Relaxed structures from a DFT study of an N vacancy near the interface of Si3N4 on the polar faces of Al0.25Ga0.75N

They can include metastable forms and reference structures, such as a clean host or a free molecule. Learned potentials proposed many of the starting structures, and made any amorphous part.

A periodic cell (Al20Ga55H21N145Si50, charge -2, net moment 1 μB), relaxed in r2SCAN:
291
Lattice="11.4786 0 0 -0.4415 11.4701 0 -0.3003 -0.2072 23.7841" pbc="T T T"
H 7.252 10.452 0.042
N 10.234 1.226 0.486
N 0.07 6.646 0.51
N 9.207 4.436 0.673
N 7.042 2.025 0.815
N 3.853 2.742 0.849
N 0.776 3.543 0.836
N 6.12 5.055 0.77
N 10.604 9.716 0.828
N 8.342 7.406 0.915
N 5.281 8.078 0.91
N 2.152 8.939 0.947
N 4.419 11.18 0.925
N 1.679 0.453 1.009
N 3.129 5.83 0.958
N 7.52 10.469 1.024
Ga 8.79 2.533 1.243
Ga 1.852 7.151 1.305
Ga 10.19 7.89 1.31
Al 9.296 10.993 1.317
Al 0.441 1.702 1.367
Ga 5.713 3.215 1.395
Ga 10.992 4.913 1.381
Ga 7.867 5.606 1.431
Al 4.789 6.312 1.439
Ga 3.877 9.373 1.449
Al 0.923 10.184 1.4
Ga 6.602 0.331 1.49
Ga 3.411 0.914 1.472
Ga 2.604 4.129 1.45
Ga 7.013 8.679 1.521
N 9.257 10.963 3.244
N 0.373 1.791 3.286
N 8.821 2.544 3.265
N 10.986 4.871 3.301
N 10.131 7.866 3.284
N 6.58 0.246 3.435
N 3.516 0.985 3.426
N 5.686 3.347 3.364
N 2.599 4.075 3.407
N 7.851 5.571 3.362
N 4.852 6.354 3.371
N 1.756 7.11 3.392
N 6.982 8.639 3.444
N 3.949 9.352 3.444
N 0.864 10.124 3.359
Ga 1.702 0.47 3.908
Ga 10.121 1.265 3.943
Ga 7.029 2.051 3.941
Ga 9.231 4.315 3.939
Al 3.06 5.854 3.903
Al 2.167 8.879 3.92
Ga 10.576 9.674 3.924
Ga 3.925 2.779 3.989
Ga 0.826 3.549 3.957
Al 6.11 5.084 3.961
Ga 0.001 6.634 3.975
Ga 8.361 7.369 3.955
Al 5.242 8.111 3.998
Ga 7.492 10.453 3.972
Ga 4.376 11.158 4.026
N 3.02 5.855 5.847
N 1.707 0.482 5.901
N 10.112 1.242 5.903
N 7.007 1.982 5.918
N 3.913 2.771 5.939
N 0.789 3.562 5.921
N 9.27 4.316 5.899
N 6.126 5.058 5.853
N -0.021 6.571 5.941
N 8.353 7.373 5.904
N 5.216 8.14 5.891
N 2.18 8.868 5.874
N 10.547 9.663 5.888
N 7.443 10.466 5.933
N 4.388 11.148 5.996
Al 6.563 0.227 6.519
Ga 3.469 0.977 6.547
Ga 0.401 1.753 6.55
Ga 8.779 2.516 6.508
Ga 5.684 3.278 6.527
Ga 2.584 4.07 6.511
Al 10.997 4.819 6.512
Ga 7.89 5.573 6.481
Ga 4.79 6.335 6.499
Al 1.737 7.116 6.457
Ga 10.128 7.886 6.519
Ga 6.993 8.654 6.492
Al 3.904 9.378 6.491
Ga 0.853 10.154 6.519
Ga 9.229 10.927 6.539
N 6.546 0.22 8.431
N 10.997 4.795 8.412
N 7.831 5.558 8.423
N 1.731 7.103 8.362
N 6.951 8.629 8.443
N 3.927 9.333 8.395
N 3.429 1.008 8.521
N 0.423 1.706 8.529
N 8.765 2.507 8.454
N 5.637 3.29 8.489
N 2.615 4.012 8.48
N 4.833 6.319 8.467
N 10.11 7.916 8.468
N 0.852 10.197 8.511
N 9.219 10.919 8.496
Ga 9.203 4.317 9.014
Al 6.11 5.037 9.036
Ga -0.032 6.609 9.008
Ga 8.319 7.364 9
Al 5.223 8.095 9.009
Ga 4.314 11.136 9.042
Ga 10.094 1.238 9.101
Ga 6.984 2.001 9.079
Al 3.902 2.761 9.088
Ga 0.846 3.521 9.119
Ga 3.023 5.822 9.069
Ga 2.159 8.863 9.09
Ga 7.433 10.41 9.072
Al 1.725 0.456 9.153
Ga 10.569 9.696 9.177
N 9.187 4.306 10.937
N 6.122 4.997 10.929
N -0.026 6.638 10.934
N 8.335 7.376 10.91
N 5.199 8.083 10.898
N 10.064 1.287 11.047
N 3.899 2.762 10.99
N 2.954 5.839 11.021
N 7.426 10.402 11.035
N 4.258 11.043 10.988
N 1.688 0.451 11.084
N 7.032 1.973 11.053
N 0.81 3.489 11.121
N 2.172 8.803 11.064
N 10.555 9.751 11.203
Ga 10.959 4.861 11.508
Ga 4.774 6.268 11.537
Ga 6.969 8.588 11.547
Ga 6.459 0.157 11.577
Al 0.348 1.698 11.639
Al 8.779 2.57 11.56
Ga 5.666 3.225 11.62
Ga 7.854 5.614 11.562
Ga 10.087 7.897 11.59
Al 3.919 9.262 11.592
Ga 3.477 0.965 11.69
Al 1.659 7.068 11.658
Ga 2.594 4.053 11.762
Ga 9.123 11.016 11.751
Ga 0.939 10.113 11.86
H 0.225 1.48 13.213
H 3.746 1.122 13.275
N 6.071 -0.027 13.404
N 8.92 2.925 13.365
N 10.768 5.183 13.429
N 4.977 6.093 13.433
N 6.945 8.257 13.427
N 8.047 5.747 13.475
N 1.364 7.145 13.523
N 9.957 7.799 13.48
N 4.031 8.677 13.537
N 2.928 4.248 13.635
N 5.555 3.126 13.707
N 8.996 -0.029 13.788
N 1.557 9.825 13.8
H 6.524 3.374 13.938
H -0.042 4.517 13.854
Si 9.123 4.546 13.914
H 4.237 9.608 13.938
Si 8.356 7.392 13.989
Si 5.455 7.6 14.032
Si -0.243 6.822 14.092
Si 4.526 4.638 14.191
H 0.407 2.619 14.26
Si 2.356 8.331 14.303
H 9.302 10.956 14.344
Si 5.565 1.31 14.422
Si 8.808 1.697 14.541
Si 6.929 11.151 14.478
N 0.518 3.36 14.964
N 7.229 1.36 15.117
Si 2.143 3.859 15.094
Si 0.872 10.588 15.1
N 1.506 0.787 15.381
N 10.645 10.637 15.492
N 9.17 4.295 15.578
N 10.065 1.813 15.734
N 3.344 2.706 15.688
N 5.641 7.627 15.74
N 8.404 7.807 15.692
N 4.631 0.439 15.754
N -0.421 6.752 15.832
N 6.549 10.137 15.771
N 4.67 4.812 15.914
Si 10.585 3.43 16
N 2.766 8.025 15.98
Si -0.134 0.788 16.12
Si 3.003 1.152 16.149
H 9.008 5.077 16.199
N 1.91 5.21 16.21
Si 6.986 8.548 16.308
Si 9.758 7.535 16.705
Si 4.322 7.888 16.742
N 1.238 9.984 16.735
H 6.436 2.079 16.848
Si 4.523 3.325 16.811
Si 5.228 10.832 16.769
Si 3.394 5.352 17.027
Si 0.464 5.715 16.975
Si -0.414 10.175 17.123
N 11.046 4.172 17.438
N 4.197 9.548 17.369
N 5.734 2.397 17.525
Si 2.463 9.13 17.451
H 6.792 6.019 17.693
N 10.201 8.893 17.697
N -0.192 0.295 17.822
N 2.625 1.315 17.807
N 9.38 6.394 17.909
N 3.982 6.654 17.915
N 6.824 0.1 17.982
N 3.473 3.958 18.028
N 7.002 8.72 18.021
H 2.136 0.55 18.248
N 0.585 6.719 18.388
H 8.704 2.11 18.554
Si 7.913 5.98 18.646
Si 7.274 10.315 18.727
Si 2.663 2.701 18.817
Si 10.041 3.851 18.892
Si 5.977 1.331 18.952
N 9.628 2.172 18.972
N 8.343 4.407 19.177
Si 10.562 6.482 19.197
N 2.058 8.803 19.165
Si 10.335 0.637 19.263
N 8.872 10.659 19.294
Si 9.957 9.257 19.376
Si 4.266 6.167 19.644
Si 6.378 8.047 19.631
N 5.04 0.102 19.773
N 1.241 2.966 19.793
Si 1.604 7.206 19.754
N 10.916 4.944 19.9
N 5.416 4.813 19.985
N 3.716 2.322 20.088
N 2.522 5.764 20.075
N 7.494 6.834 20.102
N 9.869 7.747 20.108
N 6.425 2.466 20.209
N 4.855 7.674 20.155
N 6.569 9.717 20.196
N -0.203 9.962 20.155
Si 7.094 4.054 20.282
N 2.167 0.232 20.39
Si 1.104 4.604 20.443
Si 1.497 9.979 20.38
Si 4.903 3.311 20.639
Si 3.783 0.713 20.698
Si 4.816 10.044 20.734
H -0.554 10.664 20.818
Si 1.14 1.541 20.912
N 10.989 0.915 20.992
N 0.651 7.303 21.312
Si 8.7 7.349 21.294
H 0.127 8.173 21.287
H 1.821 9.466 21.708
Si 7.318 10.093 21.777
N 8.437 0.289 21.991
N 7.362 4.311 22.026
N 8.258 8.737 22.141
N 0.776 4.812 22.16
N 9.558 6.019 22.192
N 4.554 3.615 22.298
H 7.622 0.793 22.358
N 4.076 0.91 22.376
Si 9.842 1.264 22.369
N 1.669 2.276 22.393
N 10.125 3.037 22.377
H 5.481 6.122 22.363
N 5.685 10.3 22.364
Si -0.152 6.231 22.477
Si 8.973 4.404 22.676
Si 5.786 4.747 22.801
Si 3.436 2.394 22.913
Si 0.386 3.343 22.894
Si 4.119 10.795 22.941
H 10.282 9.49 23.587
H 7.986 7.354 23.686
H 4.982 7.928 23.672

A periodic cell (Al20Ga55H21N145Si50, charge -3), relaxed in r2SCAN:
291
Lattice="11.4786 0 0 -0.4415 11.4701 0 -0.3003 -0.2072 23.7841" pbc="T T T"
H 7.268 10.408 0.034
N 10.224 1.237 0.527
N 0.062 6.648 0.523
N 9.188 4.441 0.69
N 6.097 5.035 0.745
N 7.028 2.005 0.79
N 2.156 8.933 0.82
N 10.592 9.71 0.818
N 4.389 11.115 0.828
N 3.87 2.729 0.853
N 0.772 3.545 0.858
N 3.122 5.824 0.922
N 8.321 7.395 0.892
N 5.27 8.059 0.894
N 1.671 0.451 0.985
N 7.519 10.454 1.018
Ga 8.776 2.525 1.254
Ga 1.815 7.078 1.339
Ga 10.161 7.883 1.307
Al 9.286 10.998 1.328
Ga 3.407 0.9 1.444
Al 0.434 1.706 1.38
Ga 5.719 3.204 1.403
Ga 2.604 4.117 1.448
Ga 10.97 4.9 1.395
Ga 7.841 5.598 1.428
Al 4.782 6.287 1.43
Al 0.868 10.215 1.401
Ga 6.592 0.308 1.459
Ga 7.013 8.669 1.519
Ga 3.931 9.359 1.48
N 9.25 10.961 3.239
N 0.372 1.782 3.283
N 8.805 2.543 3.256
N 10.975 4.873 3.304
N 1.748 7.134 3.34
N 10.114 7.865 3.268
N 0.876 10.093 3.312
N 6.555 0.235 3.392
N 3.513 0.976 3.387
N 5.679 3.346 3.352
N 2.592 4.081 3.39
N 7.831 5.574 3.351
N 4.836 6.351 3.35
N 6.962 8.638 3.428
N 3.912 9.34 3.405
Ga 1.702 0.465 3.912
Ga 10.109 1.268 3.948
Ga 7.014 2.044 3.945
Ga 9.212 4.314 3.947
Al 3.051 5.853 3.912
Ga 10.564 9.668 3.924
Ga 3.917 2.777 3.985
Ga 0.819 3.548 3.962
Al 6.096 5.082 3.967
Ga -0.02 6.636 3.978
Ga 8.343 7.369 3.963
Al 5.23 8.102 3.997
Al 2.152 8.874 3.979
Ga 7.477 10.454 3.973
Ga 4.363 11.164 4.033
N 6.106 5.069 5.843
N 2.997 5.867 5.827
N 1.695 0.48 5.874
N 10.092 1.25 5.887
N 6.988 1.985 5.896
N 3.898 2.775 5.913
N 0.776 3.574 5.902
N 9.253 4.323 5.889
N -0.03 6.582 5.922
N 8.338 7.385 5.892
N 5.196 8.155 5.867
N 2.169 8.867 5.871
N 10.536 9.669 5.864
N 7.426 10.476 5.914
N 4.373 11.15 5.97
Al 6.547 0.238 6.532
Ga 0.384 1.763 6.546
Ga 8.756 2.521 6.523
Ga 5.667 3.283 6.542
Ga 2.572 4.072 6.524
Al 10.983 4.825 6.518
Ga 7.874 5.584 6.489
Ga 4.769 6.35 6.508
Al 1.722 7.116 6.487
Ga 10.113 7.896 6.531
Ga 6.976 8.665 6.504
Al 3.893 9.388 6.515
Ga 0.835 10.16 6.537
Ga 9.214 10.936 6.546
Ga 3.455 0.988 6.566
N 6.529 0.245 8.415
N 10.979 4.811 8.404
N 7.821 5.582 8.409
N 4.808 6.352 8.446
N 1.712 7.11 8.365
N 6.933 8.648 8.435
N 3.907 9.351 8.385
N 3.407 1.026 8.501
N 0.398 1.728 8.488
N 8.737 2.521 8.45
N 5.622 3.312 8.476
N 2.602 4.022 8.464
N 10.094 7.93 8.462
N 0.836 10.195 8.483
N 9.204 10.931 8.482
Ga 9.184 4.329 9.024
Al 6.088 5.071 9.032
Ga -0.051 6.621 9.027
Ga 8.301 7.386 9.02
Al 5.202 8.126 9.032
Al 1.696 0.468 9.148
Ga 10.078 1.255 9.108
Ga 6.95 2.017 9.124
Al 3.89 2.772 9.141
Ga 0.836 3.529 9.131
Ga 3.009 5.825 9.092
Ga 2.149 8.876 9.107
Ga 7.408 10.439 9.088
Ga 4.292 11.165 9.09
Ga 10.556 9.715 9.199
N 9.165 4.322 10.938
N 6.114 5.097 10.882
N -0.044 6.648 10.944
N 8.323 7.408 10.923
N 5.187 8.132 10.907
N 1.538 0.428 10.987
N 10.019 1.312 11.036
N 3.902 2.83 10.992
N 2.938 5.859 11.017
N 7.415 10.434 11.025
N 4.262 11.055 10.975
N 6.988 1.999 11.081
N 0.795 3.498 11.112
N 2.162 8.815 11.062
N 10.526 9.741 11.199
Ga 10.948 4.859 11.508
Ga 4.757 6.324 11.547
Ga 6.405 0.17 11.62
Al 0.323 1.695 11.628
Al 8.733 2.582 11.57
Ga 7.827 5.639 11.55
Ga 10.075 7.908 11.614
Ga 6.955 8.633 11.563
Al 3.908 9.33 11.608
Ga 5.633 3.324 11.683
Al 1.654 7.078 11.663
Ga 9.109 11.032 11.741
Ga 2.614 4.043 11.785
Ga 0.933 10.153 11.833
Ga 3.331 0.977 12.041
H 0.162 1.496 13.205
N 8.921 2.919 13.369
N 10.765 5.169 13.43
N 4.824 6.328 13.443
N 5.675 11.16 13.435
N 5.733 3.727 13.534
N 8.049 5.751 13.469
N 1.366 7.12 13.532
N 9.957 7.787 13.511
N 6.969 8.32 13.461
N 3.998 8.805 13.568
H 6.612 4.22 13.674
N 2.937 4.318 13.656
N 9.029 -0.061 13.767
H 4.618 1.825 13.771
H -0.043 4.503 13.85
N 1.504 9.771 13.779
Si 9.118 4.534 13.914
H 4.137 9.764 13.921
Si 8.346 7.384 13.996
Si 5.418 7.757 14.041
Si 4.553 4.799 14.144
Si -0.235 6.8 14.094
H 0.43 2.634 14.26
Si 2.352 8.321 14.303
H 9.372 10.957 14.302
Si 5.537 0.983 14.478
Si 8.764 1.67 14.517
Si 6.999 11.019 14.483
N 0.542 3.357 14.985
N 7.207 1.25 15.076
Si 2.182 3.86 15.095
Si 0.873 10.572 15.059
N 1.502 0.766 15.355
N 10.642 10.619 15.429
N 9.189 4.299 15.583
N 10.049 1.803 15.699
N 3.347 2.682 15.698
N 8.386 7.733 15.719
N 4.575 0.267 15.823
N -0.41 6.702 15.845
N 5.625 7.652 15.756
N 4.655 4.852 15.92
N 6.609 10.118 15.876
Si 10.589 3.406 15.995
N 2.763 7.991 15.998
Si -0.144 0.775 16.055
Si 2.997 1.119 16.128
H 9.021 5.077 16.202
N 1.938 5.189 16.263
Si 6.991 8.509 16.337
Si 4.545 3.325 16.748
Si 9.762 7.477 16.691
N 1.228 9.943 16.699
Si 4.306 7.876 16.761
Si 5.182 10.753 16.824
H 6.425 2.014 16.913
Si 0.492 5.683 16.992
Si -0.423 10.154 17.044
Si 3.427 5.343 17.072
N 5.685 2.353 17.531
N 11.064 4.123 17.459
Si 2.432 9.112 17.481
N 4.18 9.477 17.458
N 10.183 8.872 17.628
N -0.173 0.272 17.738
N 2.566 1.272 17.784
H 6.826 5.952 17.753
N 9.405 6.371 17.947
N 3.52 3.934 18.047
N 4.037 6.653 17.983
N 6.652 0.071 18.058
N 7.006 8.697 18.056
H 1.945 0.567 18.154
N 0.622 6.714 18.404
Si 7.962 5.915 18.689
Si 7.213 10.344 18.716
Si 2.719 2.646 18.776
Si 10.122 3.776 18.92
Si 5.756 1.298 19.01
N 9.8 2.09 19.078
Si 10.607 6.47 19.201
N 1.997 8.853 19.23
N 8.806 10.665 19.211
Si 10.511 0.46 19.291
N 8.411 4.357 19.256
Si 9.87 9.254 19.261
H 8.843 2.033 19.42
Si 6.488 8.066 19.631
Si 4.265 6.241 19.698
N 3.99 2.125 19.847
Si 1.6 7.253 19.79
N 1.437 2.982 19.906
N 10.992 4.934 19.911
N -0.402 10.284 19.932
N 4.522 11.259 19.938
N 5.44 4.853 20.035
N 2.567 5.821 20.12
N 7.546 6.829 20.133
N 9.96 7.79 20.109
N 6.444 2.429 20.236
N 4.896 7.856 20.241
N 6.649 9.7 20.235
Si 7.134 3.998 20.314
N 2.126 0.27 20.413
Si 1.183 4.623 20.475
Si 4.927 3.303 20.598
Si 1.297 10.003 20.565
Si 3.751 0.623 20.696
Si 4.897 9.748 20.825
H 10.69 10.388 20.877
Si 1.15 1.548 21
N 11.037 0.932 21.175
Si 8.787 7.373 21.295
N 0.726 7.295 21.409
H 0.591 8.32 21.578
Si 7.417 10.101 21.781
N 8.462 0.299 22.027
N 7.359 4.297 22.052
N 4.506 3.597 22.244
N 0.804 4.809 22.188
N 9.579 6.018 22.197
N 8.374 8.763 22.156
H 7.631 0.799 22.358
N 4.081 0.893 22.362
Si 9.875 1.277 22.422
N 10.124 3.064 22.426
H 5.451 6.111 22.368
N 5.763 10.167 22.406
N 1.707 2.288 22.463
Si -0.135 6.225 22.483
Si 8.975 4.412 22.695
Si 5.764 4.728 22.77
Si 4.206 10.788 22.849
Si 3.439 2.376 22.926
Si 0.395 3.351 22.916
H 1.908 8.771 23.578
H 10.243 9.485 23.576
H 7.973 7.341 23.664
H 4.992 7.915 23.657

A periodic cell (Al20Ga55H21N145Si50, charge -2, net moment 1 μB), relaxed in r2SCAN:
291
Lattice="11.4786 0 0 -0.4415 11.4701 0 -0.3003 -0.2072 23.7841" pbc="T T T"
H 7.259 10.433 0.033
N 10.231 1.215 0.475
N 0.067 6.655 0.514
N 9.196 4.436 0.672
N 7.032 2.024 0.799
N 3.846 2.735 0.842
N 0.768 3.542 0.833
N 6.109 5.052 0.771
N 10.596 9.709 0.821
N 3.124 5.832 0.941
N 8.326 7.403 0.909
N 5.266 8.077 0.911
N 2.154 8.937 0.858
N 4.409 11.177 0.925
N 1.679 0.449 0.988
N 7.505 10.465 1.016
Ga 8.78 2.529 1.25
Ga 10.168 7.881 1.318
Al 9.282 10.996 1.315
Al 0.432 1.701 1.36
Ga 5.709 3.211 1.401
Ga 2.598 4.122 1.447
Ga 10.974 4.902 1.389
Ga 7.858 5.601 1.437
Al 4.786 6.303 1.444
Ga 1.816 7.085 1.353
Al 0.871 10.218 1.424
Ga 6.599 0.339 1.491
Ga 3.404 0.925 1.482
Ga 7.011 8.674 1.53
Ga 3.934 9.391 1.496
N 9.257 10.959 3.237
N 0.376 1.78 3.278
N 8.814 2.543 3.265
N 10.985 4.87 3.306
N 10.123 7.864 3.284
N 0.883 10.097 3.335
N 6.573 0.242 3.431
N 3.51 0.985 3.426
N 5.679 3.345 3.364
N 2.594 4.082 3.401
N 7.842 5.572 3.363
N 4.843 6.354 3.37
N 1.757 7.136 3.363
N 6.968 8.641 3.445
N 3.92 9.345 3.435
Ga 1.701 0.468 3.925
Ga 10.117 1.266 3.946
Al 3.059 5.853 3.916
Ga 10.569 9.668 3.932
Ga 7.026 2.051 3.956
Ga 3.92 2.784 3.999
Ga 0.821 3.542 3.965
Ga 9.224 4.314 3.951
Al 6.106 5.081 3.97
Ga -0.012 6.631 3.982
Ga 8.351 7.367 3.968
Al 5.236 8.104 4.01
Al 2.161 8.877 3.994
Ga 7.49 10.454 3.984
Ga 4.373 11.168 4.042
N 3.012 5.861 5.848
N 1.707 0.476 5.902
N 10.112 1.242 5.902
N 7.001 1.981 5.926
N 3.909 2.772 5.943
N 0.789 3.56 5.925
N 9.268 4.319 5.907
N 6.12 5.061 5.859
N -0.013 6.572 5.939
N 8.349 7.375 5.91
N 5.207 8.145 5.894
N 2.18 8.866 5.901
N 10.553 9.664 5.887
N 7.441 10.468 5.938
N 4.385 11.144 5.999
Al 6.563 0.229 6.535
Ga 8.779 2.516 6.519
Ga 5.682 3.279 6.542
Ga 2.58 4.069 6.526
Al 10.997 4.818 6.521
Ga 7.888 5.574 6.496
Ga 4.787 6.336 6.514
Al 1.734 7.11 6.489
Ga 10.127 7.885 6.528
Ga 6.992 8.656 6.507
Al 3.907 9.38 6.522
Ga 9.23 10.929 6.55
Ga 3.467 0.98 6.564
Ga 0.398 1.752 6.563
Ga 0.846 10.16 6.552
N 6.544 0.223 8.441
N 10.999 4.798 8.42
N 7.83 5.56 8.435
N 1.732 7.104 8.381
N 3.929 9.336 8.415
N 3.43 1.012 8.534
N 0.426 1.707 8.539
N 8.766 2.509 8.464
N 5.635 3.295 8.502
N 2.617 4.016 8.491
N 4.832 6.324 8.477
N 10.112 7.916 8.473
N 6.95 8.632 8.453
N 0.857 10.202 8.53
N 9.222 10.921 8.503
Ga 9.205 4.319 9.026
Ga -0.034 6.611 9.024
Ga 8.321 7.367 9.013
Al 5.227 8.098 9.029
Ga 10.095 1.24 9.115
Ga 6.986 2.005 9.093
Al 3.904 2.765 9.106
Ga 0.846 3.523 9.134
Al 6.111 5.042 9.05
Ga 3.025 5.823 9.089
Ga 2.16 8.865 9.113
Ga 7.436 10.414 9.085
Ga 4.316 11.141 9.063
Al 1.727 0.462 9.175
Ga 10.569 9.696 9.194
N 6.125 5.005 10.942
N -0.021 6.641 10.948
N 8.341 7.381 10.923
N 5.206 8.088 10.915
N 3.904 2.768 11.007
N 9.191 4.31 10.951
N 2.96 5.843 11.038
N 7.432 10.409 11.048
N 4.26 11.049 11.007
N 1.696 0.46 11.108
N 10.069 1.293 11.061
N 7.036 1.978 11.068
N 0.816 3.494 11.135
N 2.181 8.805 11.082
N 10.564 9.754 11.216
Ga 10.963 4.865 11.521
Ga 6.467 0.161 11.59
Al 8.783 2.575 11.575
Ga 5.673 3.234 11.634
Ga 7.858 5.619 11.574
Ga 4.779 6.273 11.552
Ga 10.095 7.904 11.6
Ga 6.979 8.595 11.56
Al 3.926 9.267 11.609
Ga 3.487 0.973 11.707
Al 0.351 1.706 11.656
Al 1.663 7.072 11.672
Ga 2.596 4.058 11.779
Ga 9.133 11.019 11.767
Ga 0.943 10.117 11.875
H 0.227 1.512 13.233
H 3.803 1.148 13.302
N 6.074 -0.028 13.416
N 8.921 2.933 13.382
N 10.774 5.189 13.445
N 4.983 6.099 13.45
N 6.955 8.264 13.442
N 8.054 5.756 13.49
N 1.373 7.148 13.54
N 9.968 7.804 13.493
N 4.042 8.682 13.552
N 5.557 3.139 13.719
N 2.932 4.257 13.654
N 8.992 -0.011 13.816
N 1.573 9.829 13.816
H -0.037 4.522 13.868
Si 9.127 4.553 13.927
H 6.526 3.381 13.955
Si 8.368 7.4 13.999
Si 5.466 7.606 14.042
H 4.247 9.614 13.952
Si -0.234 6.828 14.106
Si 4.533 4.644 14.204
H 0.414 2.633 14.277
Si 2.367 8.334 14.314
Si 5.544 1.314 14.418
H 9.298 10.968 14.364
Si 6.928 11.17 14.493
Si 8.801 1.708 14.561
N 0.524 3.37 14.988
N 7.215 1.375 15.129
Si 2.148 3.87 15.113
Si 0.878 10.594 15.107
N 1.504 0.795 15.382
N 10.651 10.636 15.509
N 9.176 4.305 15.594
N 3.345 2.711 15.704
N 8.422 7.826 15.703
N 4.625 0.437 15.766
N 10.063 1.821 15.755
N -0.411 6.761 15.849
N 5.656 7.633 15.752
N 6.555 10.15 15.785
N 4.679 4.816 15.932
Si 10.588 3.436 16.016
N 2.782 8.024 15.992
Si -0.133 0.792 16.126
Si 2.999 1.154 16.156
H 9.019 5.093 16.209
N 1.921 5.221 16.236
Si 7 8.562 16.306
Si 9.771 7.552 16.721
N 1.255 9.999 16.739
Si 4.522 3.326 16.825
Si 4.338 7.899 16.751
Si 5.23 10.839 16.776
H 6.418 2.063 16.867
Si 3.411 5.363 17.047
Si 0.47 5.721 16.991
Si -0.395 10.182 17.139
N 4.211 9.551 17.384
N 5.717 2.383 17.545
N 11.047 4.18 17.455
Si 2.471 9.131 17.451
H 6.788 6.023 17.692
N 10.233 8.897 17.728
N -0.183 0.302 17.834
N 2.61 1.322 17.812
N 9.377 6.406 17.919
N 4.016 6.664 17.936
N 6.829 0.106 18.001
N 3.477 3.968 18.045
N 7.028 8.733 18.02
H 2.119 0.559 18.255
N 0.579 6.714 18.413
H 8.727 2.112 18.5
Si 7.91 5.98 18.643
Si 7.306 10.33 18.727
Si 2.655 2.71 18.815
Si 10.041 3.857 18.903
Si 5.956 1.313 18.973
N 9.623 2.178 18.976
N 2.068 8.793 19.149
N 8.339 4.412 19.184
Si 10.55 6.486 19.206
Si 10.341 0.648 19.267
N 8.902 10.659 19.315
Si 10.011 9.269 19.415
Si 6.421 8.073 19.609
Si 4.263 6.222 19.665
N 5.015 0.052 19.788
N 1.247 2.989 19.804
Si 1.596 7.231 19.763
N 10.907 4.953 19.919
N 5.409 4.853 20.008
N 3.729 2.322 20.071
N 2.53 5.802 20.099
N 7.49 6.839 20.1
N 9.875 7.751 20.131
N 6.403 2.476 20.214
N 4.866 7.778 20.159
N 6.58 9.732 20.183
N -0.138 9.94 20.222
Si 7.091 4.055 20.288
N 2.151 0.259 20.386
Si 1.104 4.622 20.451
Si 1.607 9.97 20.464
Si 4.89 3.337 20.632
Si 3.769 0.725 20.682
Si 4.782 9.916 20.671
H -0.488 10.679 20.841
Si 1.129 1.553 20.91
N 10.977 0.922 20.989
Si 8.692 7.357 21.302
H 0.14 8.207 21.317
N 0.673 7.34 21.36
Si 7.273 10.086 21.776
N 8.393 0.279 22.008
N 7.352 4.317 22.029
N 0.77 4.82 22.168
N 9.549 6.025 22.204
N 8.222 8.737 22.15
N 4.539 3.611 22.295
N 5.585 10.21 22.316
H 7.586 0.808 22.358
N 4.067 0.886 22.366
Si 9.825 1.253 22.369
N 1.663 2.28 22.393
N 10.113 3.035 22.376
H 5.461 6.119 22.374
Si -0.161 6.239 22.48
Si 8.964 4.404 22.679
Si 5.774 4.742 22.802
Si 3.428 2.38 22.905
Si 0.375 3.344 22.892
Si 4.06 10.766 22.943
H 1.948 8.78 23.619
H 10.263 9.489 23.58
H 7.967 7.356 23.681
H 4.978 7.94 23.674
